Relaxed structures from a DFT study of interstitial H next to interstitial O in SiO2 (P3221)

They can include metastable forms and reference structures, such as a clean host or a free molecule. Learned potentials proposed many of the starting structures, and made any amorphous part.

A periodic cell (HO97Si48, charge +1), relaxed in HSE06:
146
Lattice="-12.4556 4.3147 0 -2.4911 -12.9442 0 7.4733 4.3147 10.9336" pbc="T T T"
Si -11.209 -2.079 0.027
Si -1.211 -2.051 0.001
Si -8.658 2.269 0.006
Si -13.646 -6.332 0.052
O -4.753 -10.434 0.681
O -7.268 -6.087 0.741
O -2.279 -6.069 0.655
O -4.764 -1.83 0.701
O -12.24 2.531 0.7
O -7.244 2.508 0.731
O -12.244 -6.048 0.809
O -9.798 -1.811 0.761
O -9.747 -6.867 1.081
O -4.763 -6.799 1.099
O -12.292 -2.593 1.11
O -7.273 -2.513 1.089
O -2.266 -2.525 1.124
O -9.746 1.786 1.093
O -4.748 1.794 1.107
O -2.268 -11.13 1.15
Si -3.718 -10.922 1.815
Si -11.142 -6.619 1.83
Si -6.178 -6.567 1.828
Si -1.258 -6.569 1.791
Si -3.696 -2.284 1.822
Si -8.667 -2.218 1.819
Si -11.167 2.048 1.801
Si -6.162 2.051 1.831
O -11.643 -7.972 2.528
O -6.64 -7.947 2.519
O -1.86 -7.901 2.492
O -4.164 -3.656 2.525
O 0.801 -3.636 2.498
O -1.708 0.645 2.489
O -9.133 -3.578 2.579
O -6.624 0.687 2.552
O -1.094 -5.408 2.9
O -8.52 -1.082 2.944
O -3.586 -1.132 2.946
O 1.432 -1.135 2.941
O -6.029 3.214 2.941
O -3.636 -9.793 2.975
O -10.887 -5.517 3.014
O -6.051 -5.431 2.966
Si -2.721 -8.656 3.626
Si -7.562 -8.646 3.641
Si -9.891 -4.456 3.643
Si -0.121 -4.345 3.604
Si -2.621 -0.041 3.631
Si -10.086 4.274 3.646
Si -5.087 -4.339 3.655
Si -7.565 0.001 3.663
O 0.226 -7.672 3.899
H -0.278 -8.413 4.323
O 1.428 1.067 4.346
O -3.614 -7.612 4.449
O -8.485 -7.535 4.367
O -1.019 -3.289 4.407
O -6.011 -3.232 4.371
O -8.509 1.094 4.369
O -3.527 1.069 4.362
O 0.892 -5.094 4.65
O -10.963 -3.388 4.555
O -1.626 -9.34 4.651
O -1.661 -0.749 4.717
O -4.149 -5.051 4.759
O -8.979 -5.007 4.812
O -6.652 -0.717 4.78
O -9.147 3.608 4.77
O -4.141 3.598 4.751
Si 1.296 2.233 5.439
Si -8.591 -6.424 5.522
Si -3.674 -6.39 5.507
Si -6.129 -2.068 5.48
Si -1.171 -2.083 5.469
Si -3.672 2.234 5.466
Si -8.649 2.252 5.482
Si 1.348 -6.278 5.592
O -2.205 -6.139 6.132
O 2.727 2.56 6.116
O -9.638 -1.814 6.157
O -4.705 -1.789 6.169
O 0.256 -1.791 6.154
O -7.232 2.525 6.189
O -2.257 2.517 6.18
O -7.192 -6.18 6.255
O -7.177 -2.545 6.617
O -2.227 -2.524 6.604
O 2.736 -2.534 6.594
O -4.744 1.78 6.579
O 0.229 1.837 6.564
O -7.252 6.118 6.566
O -4.682 -6.791 6.694
O 0.278 -6.758 6.662
Si -1.198 -6.542 7.321
Si -8.588 -2.275 7.326
Si 1.307 -2.262 7.281
Si -3.653 -2.249 7.302
Si -6.155 2.064 7.299
Si -1.19 2.075 7.299
Si 3.775 2.075 7.26
Si -6.117 -6.573 7.39
O 3.25 0.719 7.945
O -1.646 -7.926 7.998
O 3.319 -7.94 7.997
O -4.155 -3.603 8.015
O 0.815 -3.644 7.958
O -6.639 0.709 8.025
O -1.646 0.711 8.018
O -4.081 5.005 8.102
O -1.1 -5.378 8.42
O 3.962 -5.421 8.421
O -3.523 -1.087 8.411
O 1.415 -1.109 8.401
O -6.01 3.238 8.392
O -1.044 3.239 8.402
O 3.912 3.236 8.368
O -6.037 -5.381 8.471
Si 2.358 -8.623 9.106
Si -0.121 -4.292 9.105
Si -7.581 0.02 9.135
Si -2.602 0.024 9.122
Si 2.343 0.017 9.083
Si -0.107 4.335 9.115
Si -5.078 -4.278 9.152
Si -5.098 4.322 9.152
O 1.416 -7.508 9.782
O -1.031 -3.157 9.786
O 3.898 -3.203 9.802
O -3.555 1.127 9.807
O 1.401 1.115 9.788
O -6.059 5.437 9.804
O -1.041 5.449 9.801
O -5.993 -3.162 9.866
O 0.802 -4.997 10.221
O 3.292 -0.665 10.19
O 0.82 3.64 10.235
O 5.759 3.626 10.236
O -4.137 -4.975 10.261
O -6.663 -0.657 10.276
O -1.691 -0.658 10.267
O -4.231 3.62 10.313
Si 1.289 -6.367 10.917
Si -1.193 -2.036 10.928
Si 3.766 -2.029 10.901
Si 1.288 2.259 10.918

A periodic cell (HO97Si48, net moment 1 μB), relaxed in HSE06:
146
Lattice="-12.4556 4.3147 0 -2.4911 -12.9442 0 7.4733 4.3147 10.9336" pbc="T T T"
Si -8.666 -6.37 0.017
Si -3.62 -6.341 0.019
Si -11.198 -2.082 0.033
Si -13.641 -6.329 0.091
O -4.769 -10.482 0.67
O -7.227 -6.116 0.685
O -2.204 -6.113 0.719
O -9.778 -1.812 0.748
O -4.729 -1.759 0.715
O -12.222 2.549 0.682
O -7.245 2.529 0.72
O -12.233 -6.067 0.835
O -4.729 -6.788 1.11
O -12.272 -2.598 1.107
O -2.251 -2.487 1.119
O -7.236 -2.443 1.056
O -4.763 1.736 1.09
O -9.739 1.754 1.065
O -2.274 -11.081 1.2
O -9.714 -6.774 1.18
Si -3.748 -10.924 1.834
Si -6.157 -6.565 1.807
Si -3.677 -2.266 1.828
Si -8.642 -2.242 1.8
Si -6.169 2.034 1.813
Si -11.146 2.07 1.786
Si -1.191 -6.607 1.927
Si -11.121 -6.513 1.907
O -2.071 -7.962 2.4
O -6.636 -7.937 2.506
O -9.024 -3.651 2.486
O -4.181 -3.641 2.499
O 0.81 -3.571 2.536
O -1.7 0.62 2.494
O -6.679 0.682 2.517
O -11.564 -7.861 2.654
O -1.165 -5.257 2.84
O -6.057 -5.418 2.937
O 1.505 -1.066 2.867
O -5.988 3.18 2.929
O -3.765 -9.801 2.998
O -10.982 -5.307 3.002
O -3.555 -1.157 2.994
O -8.529 -1.119 2.951
H 0.044 -8.324 3.272
O -0.378 -7.476 3.496
Si -7.537 -8.664 3.628
Si -5.103 -4.324 3.634
Si -0.147 -4.29 3.617
Si -7.594 -0.009 3.648
Si -2.809 -8.693 3.668
Si -9.877 -4.31 3.671
Si -2.608 -0.039 3.656
Si -10.055 4.307 3.671
O -8.489 -7.612 4.381
O -6.026 -3.217 4.352
O -1.032 -3.204 4.408
O 1.405 1.035 4.382
O -8.535 1.078 4.369
O -3.537 1.074 4.353
O -3.661 -7.596 4.465
O -10.675 -3.192 4.495
O -1.782 -9.424 4.678
O -8.929 -5.079 4.694
O 0.812 -5.057 4.669
O -4.173 -5.031 4.747
O -6.635 -0.691 4.749
O -4.094 3.599 4.732
O -1.658 -0.69 4.783
O -9.15 3.586 4.789
Si -8.592 -6.44 5.476
Si -3.686 -6.361 5.507
Si 1.372 -6.311 5.498
Si -6.173 -2.057 5.462
Si -1.184 -2.047 5.511
Si -8.669 2.223 5.496
Si -3.655 2.236 5.462
Si 1.263 2.222 5.457
O -2.219 -6.095 6.113
O 2.7 2.538 6.124
O -7.2 -6.2 6.234
O -4.761 -1.795 6.189
O 0.228 -1.767 6.23
O -7.247 2.483 6.202
O -2.239 2.498 6.181
O -9.744 -1.59 6.297
O -7.258 6.132 6.528
O 0.268 -6.82 6.559
O -7.274 -2.503 6.553
O -2.269 -2.509 6.613
O 2.71 -2.548 6.605
O -4.739 1.799 6.57
O 0.243 1.78 6.619
O -4.685 -6.743 6.713
Si -1.167 -6.561 7.245
Si 3.776 2.07 7.239
Si 1.303 -2.251 7.33
Si -8.655 -2.199 7.323
Si -3.697 -2.247 7.31
Si -1.183 2.049 7.312
Si -6.149 2.058 7.303
Si -6.135 -6.56 7.385
O -1.671 -7.934 7.92
O 3.281 -7.903 7.957
O -4.198 -3.597 8.029
O 0.792 -3.602 8.037
O -6.599 0.702 8.045
O -1.669 0.689 8.018
O 3.308 0.703 7.95
O -4.076 5.012 8.102
O -1.062 -5.418 8.381
O -3.566 -1.086 8.42
O 1.471 -1.101 8.444
O -6.006 3.246 8.381
O -1.043 3.217 8.414
O 3.92 3.222 8.355
O -6.086 -5.366 8.471
O 4.019 -5.438 8.497
Si 2.36 -8.622 9.07
Si -0.15 -4.32 9.129
Si -2.617 0.004 9.126
Si 2.423 0.012 9.112
Si -0.084 4.332 9.071
Si -5.114 -4.282 9.166
Si -7.535 0.025 9.172
Si -5.088 4.32 9.152
O 1.399 -7.535 9.768
O 3.952 -3.192 9.832
O -3.549 1.111 9.821
O 1.491 1.122 9.814
O -6.047 5.432 9.811
O -1.007 5.439 9.785
O -6.014 -3.179 9.92
O -1.104 -3.242 9.859
O -4.155 -4.998 10.245
O 0.78 -5.027 10.24
O -1.684 -0.702 10.235
O 3.381 -0.663 10.217
O 5.785 3.632 10.191
O 0.888 3.659 10.167
O -6.604 -0.645 10.306
O -4.209 3.612 10.297
Si 1.274 -6.405 10.908
Si 1.342 2.3 10.902
Si 6.278 2.28 10.92
Si -1.178 6.569 10.92

A periodic cell (HO97Si48, charge -1), relaxed in HSE06:
146
Lattice="-12.4556 4.3147 0 -2.4911 -12.9442 0 7.4733 4.3147 10.9336" pbc="T T T"
Si -6.2 -10.702 0.043
Si -6.186 -2.088 0.027
Si -1.155 -2.008 0.022
Si -13.499 -6.363 0.098
Si -8.718 -6.425 0.061
O -12.319 -5.176 0.054
O -2.275 -6.191 0.626
O -7.26 -6.166 0.712
O -9.708 -1.753 0.712
O -4.759 -1.82 0.722
O -7.244 2.543 0.707
O -4.809 -10.404 0.768
O -12.218 2.593 0.773
O -12.22 -2.449 1.029
O -12.393 -7.227 1.1
O -4.761 -6.855 1.111
O -2.247 -2.499 1.103
O -4.789 1.709 1.119
O -9.729 1.789 1.052
O -2.26 -11.084 1.175
O -9.707 -6.921 1.214
O -7.252 -2.538 1.153
Si -3.668 -10.837 1.832
Si -6.178 -6.598 1.827
Si -1.188 -6.556 1.757
Si -8.688 -2.28 1.845
Si -3.664 -2.259 1.822
Si -6.197 2.038 1.825
Si -11.095 2.121 1.832
Si -11.135 -6.874 1.98
O -1.633 -7.886 2.544
O -9.235 -3.642 2.502
O -4.136 -3.632 2.518
O -6.742 0.691 2.52
O -11.589 0.761 2.548
O -6.632 -7.95 2.573
O -1.693 0.755 2.57
O -11.137 -5.473 2.82
O -1.066 -5.335 2.807
O -3.574 -9.663 2.949
O -6.027 -5.417 2.92
O -3.519 -1.11 2.941
O -10.837 3.255 2.938
O -8.552 -1.147 2.986
O -5.996 3.171 2.952
O -8.654 4.875 3.093
Si -2.586 -8.603 3.634
Si -10.204 -4.4 3.557
Si -5.088 -4.315 3.625
Si -0.107 -4.304 3.588
Si -7.557 -8.677 3.676
Si -7.624 -0.019 3.665
Si -2.586 -0.005 3.661
Si -9.949 4.266 3.826
O -11.167 -3.323 4.281
O -6.028 -3.205 4.314
O -1.043 -3.235 4.342
O -8.48 -7.594 4.417
O -3.51 -7.497 4.356
O -3.565 1.016 4.432
O -8.557 1.067 4.403
O 1.516 1.109 4.364
O -1.661 -9.319 4.746
O -9.254 -5.095 4.67
O 0.793 -5.087 4.672
O -1.611 -0.711 4.741
O -4.152 -4.988 4.752
O -6.643 -0.69 4.752
O -4.133 3.551 4.78
O -9.343 3.488 5.1
Si 1.248 -6.459 5.38
Si -6.162 -2.062 5.447
Si -8.695 -6.385 5.452
Si -3.688 -6.352 5.47
Si -1.158 -2.078 5.459
Si -3.691 2.194 5.523
Si 1.328 2.271 5.46
Si -8.719 2.112 5.623
O -9.739 -1.959 5.999
O -4.738 -1.797 6.145
O -2.287 -6.103 6.221
O -7.29 -6.017 6.155
O 0.268 -1.86 6.177
O -2.27 2.439 6.237
O 2.726 2.566 6.207
O -7.291 2.387 6.308
O -4.803 -6.807 6.538
O -7.241 -2.532 6.545
O 0.212 -6.828 6.562
O -2.245 -2.523 6.558
O -4.771 1.769 6.64
O 0.252 1.793 6.564
O -7.252 6.101 6.592
O 2.699 -2.775 6.712
Si -8.691 -2.246 7.191
Si -1.2 -6.602 7.301
Si -6.211 -6.499 7.259
Si 1.284 -2.334 7.34
Si -3.666 -2.245 7.267
Si -1.153 2.008 7.315
Si 3.794 2.083 7.312
Si -6.171 2.005 7.403
O -4.213 5.069 7.94
O -1.651 -7.996 7.974
O 3.322 -7.877 8.009
O -4.138 -3.607 7.968
O 3.292 0.737 8.039
O 3.789 -5.258 8.121
O 0.709 -3.639 8.07
O -1.549 0.634 8.054
O -6.581 0.67 8.195
O -3.509 -1.051 8.335
O -6.05 -5.358 8.374
O 1.46 -1.119 8.388
O -6.022 3.234 8.444
O -1.036 3.179 8.418
O 3.966 3.245 8.416
O -1.083 -5.492 8.463
Si 2.404 -8.588 9.122
Si -5.099 -4.26 9.101
Si -7.731 -0.06 9.104
Si -2.573 -0.015 9.129
Si 2.359 -0.005 9.123
Si -0.091 4.28 9.111
Si -5.077 4.361 9.099
Si -0.199 -4.355 9.182
O 3.791 -3.192 9.723
O -3.46 1.188 9.749
O 1.443 -7.507 9.826
O -6.003 -3.148 9.778
O 1.394 1.066 9.846
O -1.009 5.395 9.806
O -5.984 5.459 9.848
O -1.157 -3.261 9.863
O -4.132 -5.041 10.133
O -7.116 -0.939 10.238
O 0.83 3.591 10.24
O -4.081 3.691 10.177
O 5.827 3.659 10.236
O 0.741 -5.021 10.307
O -1.721 -0.741 10.287
O 3.287 -0.685 10.25
H -5.126 -0.092 10.5
Si 3.749 -2.092 10.891
Si -3.632 2.32 10.889
Si -1.174 6.579 10.89

A periodic cell (HO97Si48, charge +1), relaxed in DD-r2SCAN (41.7% exact exchange):
146
Lattice="-12.2604 4.2471 0 -2.4521 -12.7414 0 7.3562 4.2471 10.7833" pbc="T T T"
Si -13.423 -6.208 0.044
Si -11.024 -2.018 0.027
O -4.638 -10.271 0.621
O -2.195 -5.984 0.594
O -4.638 -1.788 0.642
O -12.003 2.499 0.644
O -7.104 -5.989 0.678
O -9.593 -1.772 0.698
O -7.085 2.475 0.673
O -12.007 -5.955 0.754
O -9.544 -6.756 1.11
O -4.641 -6.693 1.118
O -12.049 -2.54 1.143
O -7.105 -2.465 1.109
O -2.184 -2.488 1.137
O -9.549 1.754 1.108
O -4.631 1.759 1.119
O -2.192 -10.957 1.163
Si -3.654 -10.771 1.778
Si -10.957 -6.534 1.806
Si -6.071 -6.486 1.794
Si -1.233 -6.486 1.763
Si -3.627 -2.268 1.787
Si -8.517 -2.204 1.786
Si -10.983 1.992 1.767
Si -6.057 1.994 1.797
O -6.563 -7.863 2.437
O -1.85 -7.815 2.423
O -4.131 -3.637 2.44
O 0.757 -3.62 2.414
O -1.708 0.598 2.413
O -11.487 -7.883 2.458
O -9.014 -3.571 2.482
O -6.556 0.631 2.466
O -3.615 -9.669 2.95
O -1.131 -5.345 2.883
O -3.551 -1.156 2.936
O 1.383 -1.161 2.931
O -8.418 -1.115 2.946
O -5.959 3.117 2.933
O -10.753 -5.458 3.007
O -5.988 -5.384 2.954
Si -0.16 -4.27 3.543
Si -7.472 -8.512 3.583
Si -2.716 -8.519 3.568
Si -9.757 -4.387 3.588
Si -5.041 -4.267 3.594
Si -7.479 0 3.608
Si -2.611 -0.035 3.576
Si -9.959 4.205 3.593
O 0.194 -7.535 3.861
O 1.368 1.08 4.248
H -0.287 -8.263 4.302
O -8.382 -7.38 4.261
O -3.596 -7.444 4.338
O -1.036 -3.182 4.299
O -5.951 -3.135 4.26
O -8.41 1.116 4.265
O -3.511 1.096 4.253
O -10.799 -3.291 4.457
O -1.651 -9.166 4.625
O 0.841 -4.976 4.609
O -4.115 -4.92 4.726
O -6.57 -0.657 4.748
O -1.662 -0.68 4.693
O -9.029 3.593 4.739
O -4.099 3.588 4.719
O -8.849 -4.89 4.765
Si -8.442 -6.303 5.436
Si -3.61 -6.262 5.421
Si -6.025 -2.01 5.396
Si -1.144 -2.016 5.391
Si -8.504 2.238 5.402
Si -3.604 2.223 5.383
Si 1.273 2.21 5.364
Si 1.341 -6.152 5.515
O -2.131 -6.039 5.999
O -9.451 -1.763 6.047
O -4.589 -1.761 6.042
O 0.297 -1.756 6.029
O -2.171 2.475 6.044
O 2.717 2.522 5.988
O -7.03 -6.087 6.121
O -7.072 2.483 6.058
O -2.148 -2.476 6.549
O 2.737 -2.495 6.538
O -4.621 1.754 6.525
O 0.269 1.791 6.521
O -7.099 6.024 6.503
O -4.561 -6.685 6.633
O 0.309 -6.659 6.592
O -7.026 -2.505 6.551
Si 3.72 2.021 7.15
Si -1.174 -6.461 7.206
Si -8.445 -2.26 7.222
Si -3.588 -2.235 7.198
Si 1.295 -2.245 7.179
Si -6.048 2.007 7.193
Si -1.166 2.016 7.197
Si -6.008 -6.496 7.283
O 3.238 -7.858 7.837
O -1.652 -7.842 7.837
O 0.773 -3.623 7.808
O 3.174 0.667 7.79
O -4.114 -3.591 7.86
O -6.56 0.653 7.871
O -1.661 0.658 7.87
O -4.041 4.88 7.945
O 3.877 -5.382 8.347
O -1.113 -5.331 8.326
O -3.51 -1.111 8.334
O 1.365 -1.128 8.32
O -5.951 3.145 8.312
O -1.062 3.149 8.319
O 3.816 3.147 8.28
O -5.969 -5.338 8.384
Si 2.289 -8.488 8.97
Si -5.03 -4.21 9.018
Si -0.155 -4.223 8.972
Si -7.491 0.02 9.006
Si -2.603 0.022 8.997
Si 2.278 0.02 8.952
Si -5.049 4.253 9.02
Si -0.139 4.27 8.979
O 1.362 -7.351 9.599
O -1.052 -3.071 9.611
O 3.803 -3.115 9.621
O -3.539 1.146 9.641
O 1.354 1.143 9.611
O -5.99 5.394 9.624
O -1.054 5.408 9.62
O -5.932 -3.069 9.682
O 0.759 -4.878 10.109
O 3.217 -0.612 10.081
O 0.782 3.63 10.12
O 5.641 3.612 10.122
O -4.101 -4.851 10.153
O -6.581 -0.599 10.17
O -1.697 -0.609 10.159
O -4.191 3.606 10.203
Si 3.716 -1.976 10.743
Si 1.275 -6.245 10.756
Si -1.166 -1.982 10.774
Si 1.284 2.255 10.76
Si 6.175 2.254 10.776
Si -1.157 6.506 10.781

A periodic cell (HO97Si48, net moment 1 μB), relaxed in DD-r2SCAN (41.7% exact exchange):
146
Lattice="-12.2604 4.2471 0 -2.4521 -12.7414 0 7.3562 4.2471 10.7833" pbc="T T T"
Si -8.54 -6.243 0.021
Si -13.401 -6.172 0.094
Si -11.058 -2.049 0.072
O -4.654 -10.322 0.575
O -7.092 -6.001 0.645
O -2.178 -5.987 0.596
O -4.621 -1.747 0.633
O -12.001 2.522 0.614
O -9.618 -1.79 0.714
O -7.095 2.485 0.669
O -11.993 -5.926 0.814
O -4.638 -6.685 1.1
O -2.181 -2.458 1.102
O -7.096 -2.395 1.05
O -9.561 1.712 1.057
O -4.646 1.701 1.088
O -2.198 -10.892 1.2
O -9.53 -6.689 1.2
O -12.074 -2.571 1.191
Si -10.982 1.995 1.734
Si -3.685 -10.749 1.77
Si -6.068 -6.482 1.775
Si -1.257 -6.495 1.816
Si -3.616 -2.254 1.769
Si -8.506 -2.234 1.767
Si -6.063 1.965 1.773
Si -10.937 -6.428 1.904
O -6.568 -7.855 2.423
O -1.992 -7.814 2.394
O -8.897 -3.649 2.396
O -4.133 -3.622 2.416
O 0.73 -3.588 2.407
O -6.6 0.613 2.427
O -1.692 0.602 2.411
O -11.449 -7.785 2.56
O -1.195 -5.27 2.846
O -3.758 -9.622 2.909
O -5.975 -5.376 2.929
O -8.42 -1.153 2.944
O -3.526 -1.161 2.935
O 1.44 -1.135 2.866
O -5.916 3.068 2.918
O -10.778 -5.301 3.054
Si -0.18 -4.257 3.543
Si -7.448 -8.545 3.568
Si -2.812 -8.526 3.579
Si -9.687 -4.259 3.633
Si -5.044 -4.252 3.575
Si -7.504 -0.015 3.587
Si -2.593 -0.035 3.572
Si -9.948 4.216 3.61
H -0.028 -8.335 3.737
O -0.247 -7.41 3.86
O -5.957 -3.118 4.233
O -3.509 1.084 4.242
O -8.392 -7.481 4.283
O -1.061 -3.15 4.284
O 1.319 1.019 4.281
O -8.432 1.099 4.253
O -3.656 -7.426 4.361
O -10.399 -3.11 4.467
O -1.844 -9.281 4.617
O -8.702 -4.969 4.647
O 0.803 -4.945 4.605
O -4.128 -4.894 4.721
O -1.656 -0.66 4.708
O -6.556 -0.633 4.716
O -9.036 3.567 4.748
O -4.049 3.574 4.691
Si -8.426 -6.342 5.398
Si -3.611 -6.23 5.427
Si 1.399 -6.167 5.435
Si -6.062 -2.001 5.374
Si -1.158 -2.011 5.397
Si -8.523 2.207 5.405
Si -3.584 2.211 5.372
Si 1.21 2.184 5.365
O -2.126 -5.995 5.968
O -4.635 -1.767 6.05
O 0.278 -1.762 6.045
O -2.158 2.451 6.046
O 2.662 2.509 5.964
O -7.032 -6.179 6.141
O -7.084 2.441 6.055
O -9.524 -1.486 6.203
O -7.128 6.054 6.443
O 0.343 -6.661 6.535
O -7.108 -2.47 6.49
O -2.182 -2.461 6.546
O 2.718 -2.507 6.547
O -4.616 1.753 6.505
O 0.268 1.728 6.569
O -4.541 -6.625 6.669
Si -1.125 -6.461 7.13
Si 3.697 2.03 7.098
Si -8.498 -2.176 7.221
Si -3.622 -2.23 7.198
Si 1.283 -2.238 7.195
Si -6.039 2.002 7.183
Si -1.166 2.001 7.215
Si -5.997 -6.494 7.311
O -1.652 -7.837 7.754
O 3.186 -7.811 7.773
O 3.2 0.665 7.764
O -4.143 -3.58 7.872
O 0.741 -3.579 7.87
O -6.526 0.655 7.89
O -1.7 0.667 7.901
O -3.966 4.879 8.016
O 3.802 3.145 8.24
O -1.101 -5.353 8.29
O -3.547 -1.106 8.333
O 1.372 -1.099 8.313
O -5.928 3.168 8.271
O -1.051 3.155 8.314
O 3.966 -5.425 8.447
O -6.008 -5.305 8.39
Si 2.274 -8.479 8.908
Si 2.306 0.034 8.935
Si -0.107 4.292 8.921
Si -5.053 -4.194 9.038
Si -0.192 -4.239 8.988
Si -7.44 0.026 9.044
Si -2.636 0.011 9.017
Si -5.03 4.245 9.031
O 1.328 -7.372 9.562
O 3.831 -3.109 9.621
O 1.399 1.171 9.594
O -5.978 5.395 9.605
O -1.02 5.423 9.581
O -1.12 -3.133 9.678
O -5.917 -3.045 9.738
O -3.577 1.115 9.682
O 0.728 -4.903 10.118
O -1.713 -0.642 10.148
O 3.242 -0.607 10.064
O 5.649 3.619 10.05
O 0.842 3.672 10.052
O -4.116 -4.859 10.15
O -6.513 -0.548 10.216
O -4.233 3.569 10.236
Si 1.252 -6.282 10.727
Si 3.739 -1.967 10.742
Si 1.313 2.301 10.722
Si 6.179 2.275 10.737
Si -1.156 6.496 10.757

A periodic cell (HO97Si48, charge -1), relaxed in DD-r2SCAN (41.7% exact exchange):
146
Lattice="-12.2604 4.2471 0 -2.4521 -12.7414 0 7.3562 4.2471 10.7833" pbc="T T T"
Si -6.088 -10.499 0.032
Si -6.061 -2.021 0.021
Si -1.12 -1.94 0.018
Si -8.562 -6.285 0.056
Si -13.253 -6.229 0.114
O -12.07 -5.058 0.092
O -2.181 -6.068 0.581
O -7.067 2.52 0.649
O -4.683 -10.22 0.705
O -7.091 -6.057 0.655
O -4.623 -1.777 0.67
O -9.495 -1.706 0.654
O -11.967 2.569 0.707
O -12.147 -7.13 1.051
O -4.626 -6.729 1.133
O -11.971 -2.388 1.056
O -2.151 -2.45 1.132
O -4.657 1.685 1.135
O -9.512 1.784 1.071
O -2.178 -10.89 1.197
O -9.498 -6.789 1.235
O -7.081 -2.483 1.168
Si -1.147 -6.458 1.737
Si -3.599 -10.67 1.801
Si -6.06 -6.5 1.796
Si -8.528 -2.248 1.81
Si -3.583 -2.234 1.798
Si -6.077 1.998 1.794
Si -10.899 2.084 1.796
Si -10.93 -6.784 1.966
O -9.101 -3.604 2.422
O -4.088 -3.603 2.446
O -6.653 0.657 2.443
O -6.537 -7.854 2.494
O -1.629 -7.788 2.472
O -11.42 0.723 2.463
O -1.687 0.716 2.485
O -10.976 -5.41 2.826
O -1.065 -5.278 2.816
O -3.548 -9.534 2.944
O -5.959 -5.352 2.911
O -3.481 -1.12 2.941
O 1.565 -1.064 2.93
O -5.916 3.097 2.943
O -8.441 -1.146 2.968
O -8.512 4.756 3.047
Si -10.06 -4.306 3.506
Si -0.12 -4.213 3.537
Si -7.459 -8.52 3.619
Si -2.573 -8.452 3.583
Si -5.034 -4.23 3.573
Si -7.532 0.003 3.606
Si -2.568 0.014 3.607
Si -9.813 4.206 3.786
O -11.003 -3.198 4.182
O -5.958 -3.095 4.213
O -1.043 -3.112 4.232
O -8.368 -7.405 4.3
O -3.484 -7.324 4.261
O -8.452 1.113 4.295
O -3.534 1.068 4.321
O 1.482 1.144 4.263
O -9.122 -4.941 4.646
O -1.658 -9.119 4.717
O -4.114 -4.852 4.724
O 0.77 -4.933 4.655
O -6.57 -0.619 4.721
O -1.605 -0.631 4.718
O -4.092 3.564 4.756
O -9.235 3.476 5.086
Si 1.252 -6.309 5.309
Si -8.538 -6.236 5.371
Si -3.614 -6.211 5.396
Si -6.053 -1.986 5.366
Si -1.124 -2.002 5.381
Si -3.617 2.204 5.442
Si 1.326 2.272 5.381
Si -8.573 2.109 5.546
O -9.535 -1.897 5.89
O -7.117 -5.903 6.027
O -4.617 -1.738 6.012
O -2.192 -5.988 6.086
O 0.312 -1.821 6.059
O -2.182 2.421 6.104
O 2.738 2.543 6.081
O -7.132 2.367 6.176
O -4.668 -6.676 6.502
O 0.266 -6.707 6.508
O -7.078 -2.476 6.49
O -2.166 -2.472 6.495
O 0.302 1.771 6.508
O -7.082 6.027 6.533
O -4.645 1.753 6.581
O 2.704 -2.741 6.651
Si -8.538 -2.232 7.097
Si -1.162 -6.506 7.195
Si -6.098 -6.398 7.162
Si 1.279 -2.317 7.238
Si -3.6 -2.215 7.156
Si -1.118 1.964 7.207
Si 3.754 2.039 7.208
Si -6.06 1.963 7.294
O -1.643 -7.899 7.815
O 3.249 -7.813 7.841
O -4.111 -3.577 7.798
O -4.168 4.968 7.791
O 0.673 -3.619 7.919
O -1.555 0.594 7.896
O 3.23 0.689 7.88
O -6.503 0.624 8.029
O 3.71 -5.244 8.095
O -5.994 -5.291 8.303
O -3.482 -1.067 8.259
O 1.421 -1.136 8.309
O -1.033 3.094 8.337
O 3.872 3.157 8.345
O -1.096 -5.436 8.381
O -5.948 3.157 8.361
Si 2.339 -8.447 8.99
Si -5.041 -4.175 8.969
Si -7.618 -0.053 8.996
Si -2.559 -0.003 9.003
Si 2.308 0.002 8.991
Si -0.103 4.22 8.977
Si -5.023 4.309 8.968
Si -0.229 -4.276 9.055
O 1.401 -7.329 9.637
O 3.726 -3.099 9.568
O -5.907 -3.032 9.618
O -3.427 1.22 9.58
O -1.009 5.349 9.631
O -1.168 -3.157 9.69
O 1.361 1.098 9.67
O -5.921 5.427 9.668
O -4.067 -4.916 10.001
O 3.228 -0.626 10.137
O 0.817 3.588 10.124
O -4.035 3.692 10.068
O 5.708 3.658 10.135
O 0.698 -4.89 10.202
O -6.97 -0.839 10.166
O -1.7 -0.67 10.175
H -4.998 -0.027 10.435
Si 3.718 -2.024 10.743
Si -3.553 2.325 10.736
Si -1.127 6.509 10.728
